Relaxed structures from a DFT study of P on Si's site in GeSi3 (P-4m2)

They can include metastable forms and reference structures, such as a clean host or a free molecule. Learned potentials proposed many of the starting structures, and made any amorphous part.

A periodic cell (Ge12PSi35, charge +1), relaxed in r2SCAN:
48
Lattice="-3.8855 -7.7711 -5.4926 3.8855 -7.7711 5.4926 -7.7711 3.8855 5.4926" pbc="T T T"
Si -5.826 -5.821 -2.715
P -1.947 -5.828 -2.747
Si -1.939 -11.651 -1.393
Si -5.836 -7.778 -1.409
Si -1.947 -7.757 -1.412
Si -5.841 -3.868 -1.395
Si -1.946 -3.898 -1.416
Ge -3.886 -11.651 0.001
Ge -3.898 -7.752 -0.004
Ge -11.634 -3.89 0.008
Ge -7.796 -3.892 0.012
Ge -3.895 -3.903 -0.003
Si 0.002 -13.593 1.409
Si -3.873 -9.707 1.388
Si -0.009 -9.7 1.398
Si -7.773 -5.836 1.4
Si -3.891 -5.829 1.409
Si -0.007 -5.832 1.42
Si -0.023 -1.957 1.388
Si -7.785 -1.942 1.404
Si -3.895 -1.948 1.384
Si -5.821 -9.704 2.733
Si -9.723 -5.824 2.727
Si -5.835 -5.825 2.749
Si -1.959 -1.948 2.745
Si -1.945 -9.706 2.751
Si -1.955 -5.832 2.761
Si 1.947 -5.826 2.754
Si -5.838 -1.951 2.759
Si -5.824 -11.648 4.068
Si -5.826 -7.772 4.076
Si -1.945 -7.777 4.1
Si 1.948 -7.771 4.101
Si -5.819 -3.891 4.088
Si -1.942 -3.886 4.087
Si -5.816 -0.001 4.08
Ge -7.75 -7.757 5.501
Ge -3.903 -7.763 5.502
Ge 0.001 -7.769 5.499
Ge -7.761 -3.865 5.488
Ge -3.879 -3.88 5.497
Ge -7.76 -0.027 5.484
Ge -3.886 -0.006 5.499
Si -3.869 -5.822 6.891
Si 0.018 -5.823 6.887
Si -3.887 -1.944 6.896
Si -5.819 -5.827 8.221
Si -1.927 -5.828 8.239

A periodic cell (Ge12PSi35, charge -1), relaxed in r2SCAN:
48
Lattice="-3.8855 -7.7711 -5.4926 3.8855 -7.7711 5.4926 -7.7711 3.8855 5.4926" pbc="T T T"
Ge -3.888 -7.773 -5.477
Si -1.965 -9.756 -2.751
Si -5.831 -5.819 -2.704
P -1.951 -5.812 -2.731
Si -2.002 -7.807 -1.471
Si -1.93 -3.853 -1.477
Si -1.927 -11.675 -1.402
Si -5.852 -7.78 -1.424
Si -5.842 -3.868 -1.389
Ge -3.876 -11.651 0.005
Ge -3.916 -7.766 -0.01
Ge -0.045 -7.761 -0.036
Ge -7.815 -3.883 0.018
Ge -3.863 -3.898 -0.02
Si 0.004 -13.598 1.408
Si -3.881 -9.694 1.391
Si -0.025 -9.689 1.382
Si -7.798 -5.847 1.389
Si -3.902 -5.837 1.39
Si -0.011 -5.835 1.386
Si -3.897 -1.954 1.373
Si -0.025 -1.963 1.38
Si -7.801 -1.918 1.4
Si -5.832 -9.707 2.734
Si 1.925 -9.686 2.736
Si -5.851 -5.829 2.738
Si -1.954 -5.824 2.748
Si -1.96 -1.955 2.743
Si -1.952 -9.709 2.76
Si 1.935 -5.824 2.759
Si -5.845 -1.948 2.754
Si -5.853 -11.653 4.059
Si -5.835 -7.764 4.055
Si -1.969 -7.772 4.082
Si 1.923 -7.754 4.087
Si -5.845 -3.892 4.075
Si -1.938 -3.886 4.075
Si -5.829 0.001 4.061
Ge -7.745 -7.763 5.513
Ge -3.922 -7.759 5.496
Ge -0.022 -7.771 5.496
Ge -3.887 -3.875 5.488
Ge -7.775 -0.021 5.47
Ge -3.901 -0.009 5.492
Si -3.902 -5.819 6.883
Si 0.006 -5.83 6.886
Si -3.901 -1.94 6.887
Si -1.951 -5.825 8.236

A periodic cell (Ge12PSi35, atomic moments summing to 0.2 μB), relaxed in r2SCAN:
48
Lattice="-3.8855 -7.7711 -5.4926 3.8855 -7.7711 5.4926 -7.7711 3.8855 5.4926" pbc="T T T"
Si -1.954 -9.729 -2.751
Si -5.822 -5.822 -2.709
P -1.944 -5.827 -2.731
Si -1.934 -11.663 -1.397
Si -5.835 -7.779 -1.411
Si -1.951 -7.783 -1.439
Si -5.841 -3.869 -1.392
Si -1.945 -3.873 -1.443
Ge -3.88 -11.652 0.004
Ge -3.89 -7.758 -0.008
Ge -11.634 -3.888 0.018
Ge -7.801 -3.892 0.018
Ge -3.884 -3.897 -0.009
Si 0.01 -13.594 1.413
Si -3.87 -9.704 1.389
Si -0.006 -9.696 1.399
Si -7.781 -5.84 1.4
Si -3.888 -5.829 1.399
Si -0.003 -5.832 1.407
Si -3.892 -1.951 1.383
Si -0.018 -1.962 1.388
Si -7.789 -1.939 1.405
Si -5.822 -9.705 2.737
Si -5.836 -5.826 2.747
Si -1.954 -1.949 2.748
Si -1.943 -9.707 2.758
Si -1.95 -5.83 2.761
Si 1.946 -5.826 2.764
Si -5.837 -1.95 2.76
Si -5.829 -11.65 4.067
Si -5.828 -7.768 4.072
Si -1.947 -7.777 4.099
Si 1.952 -7.76 4.096
Si -5.823 -3.891 4.084
Si -1.938 -3.885 4.083
Si -5.823 -0.001 4.078
Ge -7.748 -7.758 5.51
Ge -3.906 -7.761 5.507
Ge 0.004 -7.77 5.5
Ge -7.774 -3.872 5.483
Ge -3.879 -3.878 5.496
Ge -7.772 -0.022 5.481
Ge -3.888 -0.007 5.499
Si -3.878 -5.817 6.893
Si 0.018 -5.824 6.89
Si -3.889 -1.945 6.895
Si -5.823 -5.809 8.236
Si -1.932 -5.827 8.244

A periodic cell (Ge12PSi35, charge +1), relaxed in r2SCAN:
48
Lattice="-3.8855 -7.7711 -5.4926 3.8855 -7.7711 5.4926 -7.7711 3.8855 5.4926" pbc="T T T"
Si -5.807 -5.827 -2.751
Si -1.955 -5.835 -2.756
Si -1.955 -11.676 -1.406
Si -5.805 -7.777 -1.414
Si -1.962 -7.785 -1.415
Si -5.8 -3.879 -1.414
Si -1.962 -3.88 -1.416
Ge -7.765 -7.762 -0.016
Ge -3.884 -7.772 0.013
Ge -7.755 -3.901 -0.009
Ge -3.884 -3.891 0.019
P 0.002 -13.601 1.404
Si -3.876 -9.717 1.4
Si 0.009 -9.706 1.421
Si -7.767 -5.835 1.394
Si -3.89 -5.837 1.411
Si -0.008 -5.83 1.391
Si -0.01 -1.957 1.42
Si -7.778 -1.95 1.374
Si -3.9 -1.943 1.402
Si -5.823 -9.713 2.736
Si -9.704 -5.841 2.746
Si -1.942 -5.825 2.746
Si -5.847 -1.947 2.75
Si -1.94 -9.707 2.751
Si -5.839 -5.834 2.756
Si -1.959 -1.948 2.751
Si -5.809 -11.64 4.085
Si -5.806 -7.789 4.087
Si -1.937 -7.764 4.082
Si 1.93 -7.745 4.09
Si -5.824 -3.89 4.084
Si -1.945 -3.889 4.085
Si -5.824 -0.002 4.078
Ge -7.763 -7.759 5.489
Ge -3.872 -7.764 5.497
Ge -0.009 -7.771 5.502
Ge -7.773 -3.887 5.475
Ge -3.884 -3.883 5.493
Ge -0.006 -3.88 5.493
Ge -7.773 -0.002 5.474
Ge -7.765 3.872 5.493
Si -3.868 -5.822 6.891
Si 0.014 -5.82 6.884
Si -3.874 -1.936 6.877
Si -5.805 -5.814 8.248
Si -5.823 -1.938 8.217
Si -1.932 -5.824 8.252

A periodic cell (Ge12PSi35, charge -1), relaxed in r2SCAN:
48
Lattice="-3.8855 -7.7711 -5.4926 3.8855 -7.7711 5.4926 -7.7711 3.8855 5.4926" pbc="T T T"
Si -1.943 -9.712 -2.726
Si -5.811 -5.788 -2.729
Si -1.972 -5.82 -2.733
Si -1.977 -11.662 -1.407
Si -5.801 -7.751 -1.419
Si -1.937 -7.77 -1.407
Si -5.795 -3.856 -1.412
Si -1.999 -3.87 -1.427
Ge -3.902 -11.638 0.024
Ge -0.026 -11.599 0.02
Ge -3.868 -7.758 0.027
Ge -7.772 -7.746 -0.015
Ge -11.605 -3.926 0.039
Ge -7.739 -3.876 0.011
Ge -3.896 -3.864 0.042
Ge -0.042 -3.893 -0.014
P -0.013 -13.564 1.413
Si -3.87 -9.708 1.414
Si 0.008 -9.697 1.427
Si -7.785 -5.82 1.399
Si -3.9 -5.81 1.424
Si -0.02 -5.811 1.395
Si -0.005 -1.987 1.421
Si -7.796 -1.929 1.388
Si -3.895 -1.935 1.424
Si 1.939 -5.824 2.745
Si -5.82 -9.706 2.757
Si -1.928 -9.686 2.769
Si -5.853 -5.818 2.767
Si -1.948 -5.807 2.768
Si -5.85 -1.933 2.762
Si -1.942 -1.936 2.77
Si -5.788 -11.638 4.088
Si -5.842 -7.77 4.092
Si -1.931 -7.745 4.1
Si 1.98 -7.741 4.093
Si -5.808 -3.873 4.079
Si -1.946 -3.876 4.09
Si -5.857 0.019 4.081
Ge 0.032 -7.76 5.516
Ge -3.887 -7.749 5.504
Ge -7.742 -3.869 5.501
Ge -3.878 -3.865 5.509
Si -3.88 -5.805 6.898
Si 0.005 -5.805 6.9
Si -3.882 -1.92 6.893
Si -5.81 -5.788 8.262
Si -1.941 -5.797 8.262

A periodic cell (Ge24PSi71, charge +1), relaxed in r2SCAN:
96
Lattice="7.7711 0 -10.9852 3.8855 11.6566 -5.4926 7.7711 3.8855 10.9852" pbc="T T T"
Si 9.711 7.772 -12.393
Si 9.707 11.651 -12.389
Si 13.601 11.67 -12.387
Ge 7.785 3.892 -10.987
Ge 11.654 7.774 -10.993
Ge 11.646 11.673 -10.987
Si 7.785 1.942 -9.581
Si 7.762 5.832 -9.588
Si 11.667 5.835 -9.583
Si 7.771 9.712 -9.585
Si 11.662 9.714 -9.588
Si 15.55 13.603 -9.568
Si 9.713 5.819 -8.262
Si 5.841 1.943 -8.223
P 9.715 1.946 -8.237
Si 5.831 9.711 -8.241
Si 9.711 9.712 -8.24
Si 13.598 9.718 -8.239
Si 13.604 13.6 -8.233
Si 5.82 3.891 -6.897
Si 9.714 3.878 -6.895
Si 5.824 7.769 -6.899
Si 9.717 7.758 -6.895
Si 13.602 7.773 -6.899
Si 5.828 11.658 -6.906
Si 9.714 11.659 -6.886
Si 13.599 11.657 -6.894
Ge 7.759 3.867 -5.496
Ge 11.669 3.87 -5.498
Ge 7.767 7.766 -5.5
Ge 11.661 7.773 -5.497
Ge 3.901 11.648 -5.488
Ge 7.755 11.645 -5.489
Ge 11.658 11.649 -5.488
Ge 15.541 11.654 -5.492
Si 3.882 1.944 -4.096
Si 7.772 1.941 -4.075
Si 3.886 5.829 -4.092
Si 7.777 5.823 -4.096
Si 11.645 5.827 -4.101
Si 3.877 9.707 -4.09
Si 7.779 9.704 -4.09
Si 11.663 9.706 -4.083
Si 15.543 9.712 -4.09
Si 11.639 13.598 -4.099
Si 15.527 13.593 -4.089
Si 13.597 5.82 -2.758
Si 5.829 9.727 -2.765
Si 17.475 13.599 -2.751
Si 5.819 1.942 -2.745
Si 1.944 5.832 -2.75
Si 5.826 5.83 -2.748
Si 9.712 5.823 -2.747
Si 9.719 9.709 -2.744
Si 13.608 9.707 -2.738
Si 13.582 13.601 -2.746
Si 1.943 3.884 -1.416
Si 5.828 3.881 -1.396
Si 9.715 3.885 -1.4
Si 13.599 3.896 -1.394
Si 5.832 7.784 -1.403
Si 9.718 7.766 -1.405
Si 13.596 7.755 -1.402
Si 9.721 11.652 -1.404
Si 13.598 11.656 -1.407
Ge 3.87 3.897 0.002
Ge 7.772 3.89 0.002
Ge 11.656 3.88 0.006
Ge 7.775 7.769 -0.005
Ge 11.659 7.771 0.002
Ge 7.785 11.675 0
Ge 11.661 11.656 0.001
Ge 15.541 11.66 -0.006
Si 3.874 1.942 1.403
Si 7.783 5.83 1.403
Si 11.673 5.826 1.397
Si 7.759 9.713 1.391
Si 11.653 9.714 1.4
Si 11.659 13.596 1.404
Si 5.838 5.832 2.745
Si 9.729 5.831 2.747
Si 9.707 9.722 2.736
Si 13.595 9.715 2.743
Si 5.817 1.944 2.762
Si 9.727 13.605 2.758
Si 5.838 3.891 4.089
Si 9.713 3.887 4.087
Si 9.708 7.777 4.081
Si 9.71 11.656 4.088
Ge 7.777 3.881 5.496
Ge 11.652 3.885 5.493
Ge 7.772 7.773 5.49
Ge 11.648 7.774 5.49
Ge 11.653 11.654 5.489
Si 7.769 5.828 6.888
Si 9.711 5.828 8.23

A periodic cell (Ge12PSi35, net moment 1 μB), relaxed in HSE06:
48
Lattice="-3.8855 -7.7711 -5.4926 3.8855 -7.7711 5.4926 -7.7711 3.8855 5.4926" pbc="T T T"
Si -1.954 -9.729 -2.751
Si -5.822 -5.822 -2.709
P -1.944 -5.827 -2.731
Si -1.934 -11.663 -1.397
Si -5.835 -7.779 -1.411
Si -1.951 -7.783 -1.439
Si -5.841 -3.869 -1.392
Si -1.945 -3.873 -1.443
Ge -3.88 -11.652 0.004
Ge -3.89 -7.758 -0.008
Ge -11.634 -3.888 0.018
Ge -7.801 -3.892 0.018
Ge -3.884 -3.897 -0.009
Si 0.01 -13.594 1.413
Si -3.87 -9.704 1.389
Si -0.006 -9.696 1.399
Si -7.781 -5.84 1.4
Si -3.888 -5.829 1.399
Si -0.003 -5.832 1.407
Si -3.892 -1.951 1.383
Si -0.018 -1.962 1.388
Si -7.789 -1.939 1.405
Si -5.822 -9.705 2.737
Si -5.836 -5.826 2.747
Si -1.954 -1.949 2.748
Si -1.943 -9.707 2.758
Si -1.95 -5.83 2.761
Si 1.946 -5.826 2.764
Si -5.837 -1.95 2.76
Si -5.829 -11.65 4.067
Si -5.828 -7.768 4.072
Si -1.947 -7.777 4.099
Si 1.952 -7.76 4.096
Si -5.823 -3.891 4.084
Si -1.938 -3.885 4.083
Si -5.823 -0.001 4.078
Ge -7.748 -7.758 5.51
Ge -3.906 -7.761 5.507
Ge 0.004 -7.77 5.5
Ge -7.774 -3.872 5.483
Ge -3.879 -3.878 5.496
Ge -7.772 -0.022 5.481
Ge -3.888 -0.007 5.499
Si -3.878 -5.817 6.893
Si 0.018 -5.824 6.89
Si -3.889 -1.945 6.895
Si -5.823 -5.809 8.236
Si -1.932 -5.827 8.244

A periodic cell (Ge12PSi35, net moment 1 μB), relaxed in DD-RSH-CAM:
48
Lattice="-3.8855 -7.7711 -5.4926 3.8855 -7.7711 5.4926 -7.7711 3.8855 5.4926" pbc="T T T"
Si -1.954 -9.729 -2.751
Si -5.822 -5.822 -2.709
P -1.944 -5.827 -2.731
Si -1.934 -11.663 -1.397
Si -5.835 -7.779 -1.411
Si -1.951 -7.783 -1.439
Si -5.841 -3.869 -1.392
Si -1.945 -3.873 -1.443
Ge -3.88 -11.652 0.004
Ge -3.89 -7.758 -0.008
Ge -11.634 -3.888 0.018
Ge -7.801 -3.892 0.018
Ge -3.884 -3.897 -0.009
Si 0.01 -13.594 1.413
Si -3.87 -9.704 1.389
Si -0.006 -9.696 1.399
Si -7.781 -5.84 1.4
Si -3.888 -5.829 1.399
Si -0.003 -5.832 1.407
Si -3.892 -1.951 1.383
Si -0.018 -1.962 1.388
Si -7.789 -1.939 1.405
Si -5.822 -9.705 2.737
Si -5.836 -5.826 2.747
Si -1.954 -1.949 2.748
Si -1.943 -9.707 2.758
Si -1.95 -5.83 2.761
Si 1.946 -5.826 2.764
Si -5.837 -1.95 2.76
Si -5.829 -11.65 4.067
Si -5.828 -7.768 4.072
Si -1.947 -7.777 4.099
Si 1.952 -7.76 4.096
Si -5.823 -3.891 4.084
Si -1.938 -3.885 4.083
Si -5.823 -0.001 4.078
Ge -7.748 -7.758 5.51
Ge -3.906 -7.761 5.507
Ge 0.004 -7.77 5.5
Ge -7.774 -3.872 5.483
Ge -3.879 -3.878 5.496
Ge -7.772 -0.022 5.481
Ge -3.888 -0.007 5.499
Si -3.878 -5.817 6.893
Si 0.018 -5.824 6.89
Si -3.889 -1.945 6.895
Si -5.823 -5.809 8.236
Si -1.932 -5.827 8.244

A periodic cell (Ge12PSi35, charge +1), relaxed in HSE06:
48
Lattice="-3.8855 -7.7711 -5.4926 3.8855 -7.7711 5.4926 -7.7711 3.8855 5.4926" pbc="T T T"
Si -5.826 -5.821 -2.715
P -1.947 -5.828 -2.747
Si -1.939 -11.651 -1.393
Si -5.836 -7.778 -1.409
Si -1.947 -7.757 -1.412
Si -5.841 -3.868 -1.395
Si -1.946 -3.898 -1.416
Ge -3.886 -11.651 0.001
Ge -3.898 -7.752 -0.004
Ge -11.634 -3.89 0.008
Ge -7.796 -3.892 0.012
Ge -3.895 -3.903 -0.003
Si 0.002 -13.593 1.409
Si -3.873 -9.707 1.388
Si -0.009 -9.7 1.398
Si -7.773 -5.836 1.4
Si -3.891 -5.829 1.409
Si -0.007 -5.832 1.42
Si -0.023 -1.957 1.388
Si -7.785 -1.942 1.404
Si -3.895 -1.948 1.384
Si -5.821 -9.704 2.733
Si -9.723 -5.824 2.727
Si -5.835 -5.825 2.749
Si -1.959 -1.948 2.745
Si -1.945 -9.706 2.751
Si -1.955 -5.832 2.761
Si 1.947 -5.826 2.754
Si -5.838 -1.951 2.759
Si -5.824 -11.648 4.068
Si -5.826 -7.772 4.076
Si -1.945 -7.777 4.1
Si 1.948 -7.771 4.101
Si -5.819 -3.891 4.088
Si -1.942 -3.886 4.087
Si -5.816 -0.001 4.08
Ge -7.75 -7.757 5.501
Ge -3.903 -7.763 5.502
Ge 0.001 -7.769 5.499
Ge -7.761 -3.865 5.488
Ge -3.879 -3.88 5.497
Ge -7.76 -0.027 5.484
Ge -3.886 -0.006 5.499
Si -3.869 -5.822 6.891
Si 0.018 -5.823 6.887
Si -3.887 -1.944 6.896
Si -5.819 -5.827 8.221
Si -1.927 -5.828 8.239

A periodic cell (Ge12PSi35, atomic moments summing to 0.2 μB), relaxed in HSE06:
48
Lattice="-3.8855 -7.7711 -5.4926 3.8855 -7.7711 5.4926 -7.7711 3.8855 5.4926" pbc="T T T"
Si -1.954 -9.729 -2.751
Si -5.822 -5.822 -2.709
P -1.944 -5.827 -2.731
Si -1.934 -11.663 -1.397
Si -5.835 -7.779 -1.411
Si -1.951 -7.783 -1.439
Si -5.841 -3.869 -1.392
Si -1.945 -3.873 -1.443
Ge -3.88 -11.652 0.004
Ge -3.89 -7.758 -0.008
Ge -11.634 -3.888 0.018
Ge -7.801 -3.892 0.018
Ge -3.884 -3.897 -0.009
Si 0.01 -13.594 1.413
Si -3.87 -9.704 1.389
Si -0.006 -9.696 1.399
Si -7.781 -5.84 1.4
Si -3.888 -5.829 1.399
Si -0.003 -5.832 1.407
Si -3.892 -1.951 1.383
Si -0.018 -1.962 1.388
Si -7.789 -1.939 1.405
Si -5.822 -9.705 2.737
Si -5.836 -5.826 2.747
Si -1.954 -1.949 2.748
Si -1.943 -9.707 2.758
Si -1.95 -5.83 2.761
Si 1.946 -5.826 2.764
Si -5.837 -1.95 2.76
Si -5.829 -11.65 4.067
Si -5.828 -7.768 4.072
Si -1.947 -7.777 4.099
Si 1.952 -7.76 4.096
Si -5.823 -3.891 4.084
Si -1.938 -3.885 4.083
Si -5.823 -0.001 4.078
Ge -7.748 -7.758 5.51
Ge -3.906 -7.761 5.507
Ge 0.004 -7.77 5.5
Ge -7.774 -3.872 5.483
Ge -3.879 -3.878 5.496
Ge -7.772 -0.022 5.481
Ge -3.888 -0.007 5.499
Si -3.878 -5.817 6.893
Si 0.018 -5.824 6.89
Si -3.889 -1.945 6.895
Si -5.823 -5.809 8.236
Si -1.932 -5.827 8.244

A periodic cell (Ge12PSi35, charge -1), relaxed in HSE06:
48
Lattice="-3.8855 -7.7711 -5.4926 3.8855 -7.7711 5.4926 -7.7711 3.8855 5.4926" pbc="T T T"
Ge -3.888 -7.773 -5.477
Si -1.965 -9.756 -2.751
Si -5.831 -5.819 -2.704
P -1.951 -5.812 -2.731
Si -2.002 -7.807 -1.471
Si -1.93 -3.853 -1.477
Si -1.927 -11.675 -1.402
Si -5.852 -7.78 -1.424
Si -5.842 -3.868 -1.389
Ge -3.876 -11.651 0.005
Ge -3.916 -7.766 -0.01
Ge -0.045 -7.761 -0.036
Ge -7.815 -3.883 0.018
Ge -3.863 -3.898 -0.02
Si 0.004 -13.598 1.408
Si -3.881 -9.694 1.391
Si -0.025 -9.689 1.382
Si -7.798 -5.847 1.389
Si -3.902 -5.837 1.39
Si -0.011 -5.835 1.386
Si -3.897 -1.954 1.373
Si -0.025 -1.963 1.38
Si -7.801 -1.918 1.4
Si -5.832 -9.707 2.734
Si 1.925 -9.686 2.736
Si -5.851 -5.829 2.738
Si -1.954 -5.824 2.748
Si -1.96 -1.955 2.743
Si -1.952 -9.709 2.76
Si 1.935 -5.824 2.759
Si -5.845 -1.948 2.754
Si -5.853 -11.653 4.059
Si -5.835 -7.764 4.055
Si -1.969 -7.772 4.082
Si 1.923 -7.754 4.087
Si -5.845 -3.892 4.075
Si -1.938 -3.886 4.075
Si -5.829 0.001 4.061
Ge -7.745 -7.763 5.513
Ge -3.922 -7.759 5.496
Ge -0.022 -7.771 5.496
Ge -3.887 -3.875 5.488
Ge -7.775 -0.021 5.47
Ge -3.901 -0.009 5.492
Si -3.902 -5.819 6.883
Si 0.006 -5.83 6.886
Si -3.901 -1.94 6.887
Si -1.951 -5.825 8.236

A periodic cell (Ge12PSi35, charge +1), relaxed in DD-RSH-CAM:
48
Lattice="-3.8855 -7.7711 -5.4926 3.8855 -7.7711 5.4926 -7.7711 3.8855 5.4926" pbc="T T T"
Si -5.823 -5.821 -2.716
P -1.945 -5.827 -2.747
Si -1.941 -11.652 -1.387
Si -5.838 -7.779 -1.403
Si -1.948 -7.757 -1.407
Si -5.842 -3.868 -1.39
Si -1.947 -3.898 -1.41
Ge -3.887 -11.652 0.002
Ge -3.9 -7.75 -0.004
Ge -11.637 -3.89 0.009
Ge -7.797 -3.893 0.013
Ge -3.897 -3.903 -0.003
Si 0.005 -13.593 1.403
Si -3.871 -9.707 1.381
Si -0.007 -9.7 1.392
Si -7.772 -5.836 1.394
Si -3.889 -5.829 1.405
Si -0.006 -5.832 1.415
Si -0.022 -1.957 1.382
Si -7.784 -1.941 1.397
Si -3.895 -1.948 1.378
Si -5.82 -9.705 2.733
Si -1.944 -9.706 2.75
Si -9.722 -5.825 2.727
Si -5.835 -5.825 2.749
Si -1.959 -1.949 2.744
Si -1.954 -5.832 2.762
Si -5.837 -1.952 2.758
Si -5.825 -11.648 4.075
Si -5.827 -7.772 4.081
Si -1.947 -7.778 4.105
Si 1.946 -7.772 4.107
Si -5.82 -3.891 4.095
Si -1.943 -3.886 4.093
Si -5.817 -0.002 4.085
Ge -7.752 -7.757 5.501
Ge -3.905 -7.761 5.502
Ge -0.002 -7.768 5.499
Ge -7.763 -3.864 5.488
Ge -3.88 -3.881 5.497
Ge -7.762 -0.028 5.484
Ge -3.888 -0.006 5.5
Si -3.867 -5.821 6.886
Si 0.02 -5.823 6.883
Si -3.885 -1.944 6.89
Si -5.817 -5.827 8.221
Si -1.925 -5.828 8.24
Si -5.822 -1.941 8.247

A periodic cell (Ge12PSi35, atomic moments summing to 0.2 μB), relaxed in DD-RSH-CAM:
48
Lattice="-3.8855 -7.7711 -5.4926 3.8855 -7.7711 5.4926 -7.7711 3.8855 5.4926" pbc="T T T"
Si -1.953 -9.73 -2.751
Si -5.82 -5.822 -2.709
P -1.941 -5.826 -2.731
Si -1.936 -11.664 -1.392
Si -5.836 -7.78 -1.405
Si -1.952 -7.783 -1.434
Si -5.842 -3.87 -1.387
Si -1.946 -3.873 -1.437
Ge -3.882 -11.653 0.005
Ge -3.891 -7.757 -0.008
Ge -11.637 -3.888 0.018
Ge -7.801 -3.892 0.02
Ge -3.886 -3.897 -0.008
Si 0.013 -13.593 1.407
Si -3.869 -9.703 1.382
Si -0.004 -9.696 1.393
Si -7.78 -5.84 1.395
Si -3.887 -5.829 1.394
Si -0.002 -5.832 1.402
Si -3.891 -1.951 1.376
Si -0.016 -1.962 1.382
Si -7.788 -1.938 1.398
Si -5.82 -9.706 2.736
Si -5.835 -5.825 2.748
Si -1.954 -1.95 2.747
Si -1.941 -9.707 2.757
Si -1.949 -5.83 2.761
Si 1.949 -5.827 2.763
Si -5.836 -1.95 2.759
Si -5.83 -11.65 4.073
Si -5.829 -7.769 4.077
Si -1.949 -7.777 4.105
Si 1.95 -7.761 4.102
Si -5.824 -3.891 4.09
Si -1.939 -3.885 4.089
Si -5.824 -0.002 4.083
Ge -7.75 -7.757 5.51
Ge -3.909 -7.759 5.507
Ge 0.002 -7.769 5.501
Ge -7.775 -3.871 5.483
Ge -3.88 -3.879 5.496
Ge -7.774 -0.023 5.481
Ge -3.89 -0.007 5.5
Si -3.876 -5.817 6.888
Si 0.02 -5.824 6.885
Si -3.888 -1.945 6.888
Si -5.822 -5.809 8.236
Si -1.931 -5.827 8.244

A periodic cell (Ge12PSi35, charge -1), relaxed in DD-RSH-CAM:
48
Lattice="-3.8855 -7.7711 -5.4926 3.8855 -7.7711 5.4926 -7.7711 3.8855 5.4926" pbc="T T T"
Ge -3.89 -7.773 -5.476
Si -1.964 -9.756 -2.751
Si -5.829 -5.82 -2.705
P -1.948 -5.811 -2.732
Si -2.003 -7.807 -1.465
Si -1.931 -3.853 -1.471
Si -1.928 -11.676 -1.397
Si -5.853 -7.781 -1.418
Si -5.843 -3.869 -1.383
Ge -3.877 -11.652 0.006
Ge -3.917 -7.764 -0.01
Ge -0.046 -7.76 -0.035
Ge -7.815 -3.884 0.019
Ge -3.865 -3.899 -0.02
Si 0.006 -13.598 1.402
Si -3.879 -9.694 1.384
Si -0.023 -9.688 1.376
Si -7.797 -5.847 1.383
Si -3.901 -5.837 1.385
Si -0.009 -5.835 1.381
Si -3.896 -1.954 1.366
Si -0.024 -1.964 1.374
Si -7.8 -1.917 1.393
Si -5.831 -9.708 2.733
Si 1.926 -9.686 2.736
Si -5.851 -5.829 2.738
Si -1.953 -5.824 2.748
Si -1.959 -1.956 2.741
Si -1.951 -9.709 2.759
Si 1.937 -5.824 2.759
Si -5.844 -1.949 2.753
Si -5.854 -11.653 4.066
Si -5.836 -7.765 4.06
Si -1.971 -7.772 4.088
Si 1.921 -7.755 4.093
Si -5.846 -3.892 4.081
Si -1.939 -3.886 4.08
Si -5.83 0 4.066
Ge -7.746 -7.763 5.513
Ge -3.924 -7.756 5.496
Ge -0.025 -7.77 5.496
Ge -3.888 -3.876 5.488
Ge -7.776 -0.021 5.471
Ge -3.903 -0.008 5.492
Si -3.9 -5.818 6.878
Si 0.008 -5.829 6.882
Si -3.899 -1.94 6.88
Si -1.949 -5.825 8.237
